Relaxed surfaces of Ra3V4O13 (C2/c)

Miller indices refer to the conventional cell with roughly a = 16.0 Å, b = 8.9 Å, c = 10.3 Å, beta = 111.6°. A slab's termination, or an adsorbate's site, needn't be the most stable one. Unless it was free, the lattice is the bulk crystal's, which may come from another functional.

A (20-1) slab (78 O, 18 Ra and 24 V atoms), relaxed in r2SCAN with the first 48 atoms held:
120
Lattice="9.0521 0 0 4.526 10.4199 0 0 0 39.3196" pbc="T T F"
O 2.957 3.028 15.027
O 7.797 9.315 14.99
O 13.114 10.212 15.477
O 7.609 6.718 15.772
O 10.495 7.641 16.031
O 4.99 4.148 16.327
O 1.569 0.911 16.776
O 10.307 5.045 16.813
O 5.339 0.475 16.922
V 0.139 0.1 16.975
V 10.777 6.588 17.304
Ra 7.531 4.481 17.519
O 3.496 6.467 17.692
O 5.084 8.975 17.781
Ra 8.069 8.975 17.781
O 8.022 1.063 17.869
Ra 3.005 3.048 18.042
V 6.25 0.941 18.258
O 9.865 7.054 18.639
V 4.665 7.43 18.587
O 5.781 2.484 18.749
O 6.095 6.618 18.785
O 9.516 3.382 19.235
O 10.495 10.308 19.53
O 3.083 0.811 19.789
O 4.062 7.737 20.085
O 7.483 4.501 20.534
O 7.797 8.635 20.571
V 8.913 3.69 20.733
O 3.713 4.065 20.68
V 7.328 10.178 21.062
Ra 10.573 8.071 21.277
Ra 5.509 2.145 21.539
O 8.494 2.145 21.539
O 5.556 10.056 21.45
O 10.082 4.653 21.628
Ra 6.047 6.638 21.801
V 2.802 4.531 22.016
V 8.913 0.6 22.345
O 3.713 0.224 22.397
O 3.271 6.074 22.507
O 12.009 10.208 22.544
O 8.588 6.972 22.993
O 3.083 3.478 23.289
O 5.969 4.401 23.547
O 0.464 0.907 23.843
O 5.781 1.805 24.329
O 10.621 8.091 24.292
O 4.45 3.153 7.76
O 0.712 0.343 8.785
V 4.633 3.45 9.312
O 6.111 4.197 9.544
O 5.625 8.125 9.462
O 9.407 4.039 9.565
O 3.235 4.458 9.902
V 5.971 9.737 9.851
O 7.816 9.831 9.98
O 4.848 1.856 10.181
Ra 7.987 1.869 10.239
Ra 12.143 7.66 10.227
V 10.645 4.325 10.645
Ra 7.484 6.244 10.572
O 10.535 9.866 10.839
V 4.541 0.265 10.869
O 10.319 5.886 11.265
O 5.204 10.09 11.321
O 1.488 3.203 11.898
O 4.976 6.533 11.852
O 4.06 0.434 12.446
O 7.671 4.145 12.39
O 7.749 1.488 12.997
O 12.014 7.807 13.022
O 8.197 7.302 13.157
V 4.358 6.951 13.318
V 7.319 3.018 13.572
Ra 1.52 0.898 13.701
O 5.533 2.945 13.899
Ra 9.991 5.365 14.021
O 3.873 5.448 14.14
O 5.533 7.906 14.189
Ra 10.535 9.913 14.259
V 7.317 7.776 14.508
V 4.366 3.867 14.836
O 8.23 3.388 14.935
O 5.348 7.731 24.385
V 9.213 7.252 24.483
V 6.261 3.344 24.811
Ra 3.044 1.207 25.061
O 8.045 3.213 25.131
O 9.705 5.671 25.18
Ra 3.587 5.754 25.299
O 8.045 8.175 25.421
Ra 12.058 10.221 25.619
V 6.259 8.101 25.748
V 9.22 4.168 26.001
O 5.381 3.817 26.163
O 1.564 3.312 26.298
O 5.829 9.631 26.322
O 4.992 0.266 26.874
O 5.908 6.974 26.93
O 12.09 7.916 27.422
O 8.603 4.586 27.468
O 8.374 1.029 27.998
O 3.259 5.233 28.055
V 4.512 0.435 28.451
O 3.043 1.253 28.481
Ra 6.094 4.876 28.747
V 11.985 6.794 28.675
Ra 10.488 3.459 29.093
Ra 5.591 9.25 29.081
O 8.73 9.263 29.139
O 5.762 1.288 29.34
O 10.343 6.661 29.417
V 7.607 1.382 29.468
O 7.468 6.922 29.775
O 4.171 7.08 29.755
O 7.953 2.994 29.857
V 8.945 7.669 30.008
O 8.34 0.356 30.535
O 9.128 7.966 31.56
